Relaxed structures: LaOBr on HfSe3

In the stack, the two sheets are strained by up to about 3% to share a cell.

The stack (Br12Hf10La12O12Se30), relaxed in r2SCAN+rVV10:
76
Lattice="9.1271 0 0 3.4905 10.9045 0 0 0 29.3976" pbc="T T F"
Se 1.167 0.035 6.982
Se 2.569 1.935 6.984
Se 7.34 2.216 6.983
Se 8.745 4.113 6.983
Se 4.387 4.397 6.984
Se 5.793 6.294 6.984
Se 10.562 6.578 6.984
Se 2.839 8.477 6.987
Se 7.61 8.759 6.984
Se 9.014 10.658 6.984
Hf 9.519 2.075 8.608
Hf 6.566 4.256 8.61
Hf 3.614 6.437 8.61
Hf 9.788 8.618 8.611
Hf 6.835 10.799 8.608
Se 4.95 2.072 9.566
Se 2.002 4.26 9.572
Se 8.176 6.436 9.576
Se 5.226 8.618 9.572
Se 11.401 10.802 9.566
Se 1.869 0.984 10.586
Se 8.045 3.167 10.584
Se 5.089 5.348 10.586
Se 11.265 7.526 10.587
Se 8.308 9.708 10.587
Hf 6.431 0.985 11.539
Hf 3.474 3.161 11.544
Hf 3.752 9.716 11.544
Hf 9.652 5.343 11.554
Hf 6.703 7.531 11.553
Se 5.662 3.037 13.117
Se 10.689 9.844 13.13
Se 8.599 0.84 13.197
Se 4.266 1.133 13.201
Se 1.299 3.301 13.17
Se 2.703 5.2 13.184
Se 7.469 5.494 13.198
Se 8.89 7.381 13.179
Se 4.519 7.674 13.162
Se 5.926 9.572 13.183
Br 2.118 1.08 16.677
Br 5.749 2.891 16.725
Br 9.371 4.719 16.683
Br 3.868 6.526 16.71
Br 7.486 8.349 16.684
Br 11.123 10.165 16.726
La 4.872 0.169 18.311
La 8.501 1.988 18.311
La 2.994 3.804 18.311
La 6.62 5.623 18.31
La 10.243 7.438 18.31
La 4.742 9.257 18.31
O 0.312 0.17 19.532
O 6.685 1.078 19.539
O 3.931 1.985 19.532
O 1.182 2.896 19.536
O 7.56 3.806 19.531
O 4.806 4.713 19.538
O 2.053 5.621 19.531
O 8.43 6.53 19.536
O 5.681 7.44 19.531
O 2.927 8.347 19.537
O 9.301 9.255 19.531
O 6.551 10.166 19.536
La 2.123 1.079 20.759
La 5.746 2.896 20.759
La 9.37 4.713 20.759
La 3.867 6.531 20.756
La 7.492 8.347 20.759
La 11.116 10.165 20.756
Br 4.874 0.17 22.378
Br 8.498 1.987 22.378
Br 2.995 3.805 22.377
Br 6.62 5.622 22.378
Br 10.243 7.439 22.378
Br 4.741 9.257 22.378
